Relaxed structures from a DFT study of rutile TiO2; (100) film clamped to the lattice of SnO2

They can include metastable forms, forms that only their symmetry keeps from distorting, and reference structures, such as a clean host or a free molecule. Many lattices were held, and may come from another functional. Learned potentials proposed many of the starting structures, and made any amorphous part.

A crystal, started in the rutile structure (TiO2), relaxed in PBEsol while clamped as a (100) film:
{"group": "Pnn2", "cell": {"a": 4.349, "b": 4.769, "c": 3.211}, "sites": [["O", "4c", 0.2088, 0.6929, 0.9621], ["Ti", "2b", 0, 0.5, 0.5596]]}

A crystal, started in the rutile structure (TiO2), loosely relaxed in PBEsol while clamped as a (100) film:
{"group": "C2", "cell": {"a": 8.697, "b": 12.845, "c": 6.453, "beta": 132.35}, "sites": [["O", "4c", 0.0479, 0.6245, 0.8057], ["O", "4c", 0.0486, 0.375, 0.8074], ["O", "4c", 0.0496, 0.8734, 0.8067], ["O", "4c", 0.0502, 0.1239, 0.8084], ["O", "4c", 0.241, 0.9995, 0.6916], ["O", "4c", 0.2413, 0.2497, 0.6931], ["O", "4c", 0.2428, 0.7486, 0.6927], ["O", "4c", 0.243, 0.4989, 0.6942], ["Ti", "4c", 0.2484, 0.7248, 0.9979], ["Ti", "4c", 0.2487, 0.0998, 0.4974], ["Ti", "4c", 0.2489, 0.9747, 0.998], ["Ti", "4c", 0.2493, 0.3498, 0.4998]]}

A crystal, started in the rutile structure (TiO2), relaxed in r2SCAN+rVV10 while clamped as a (100) film:
{"group": "Pnn2", "cell": {"a": 4.352, "b": 4.747, "c": 3.201}, "sites": [["O", "4c", 0.2079, 0.6912, 0.9657], ["Ti", "2b", 0, 0.5, 0.5523]]}

A crystal, started in the rutile structure (TiO2), relaxed in LDA while clamped as a (100) film:
{"group": "Pnn2", "cell": {"a": 4.293, "b": 4.724, "c": 3.192}, "sites": [["O", "4c", 0.209, 0.6915, 0.9648], ["Ti", "2b", 0, 0.5, 0.5543]]}
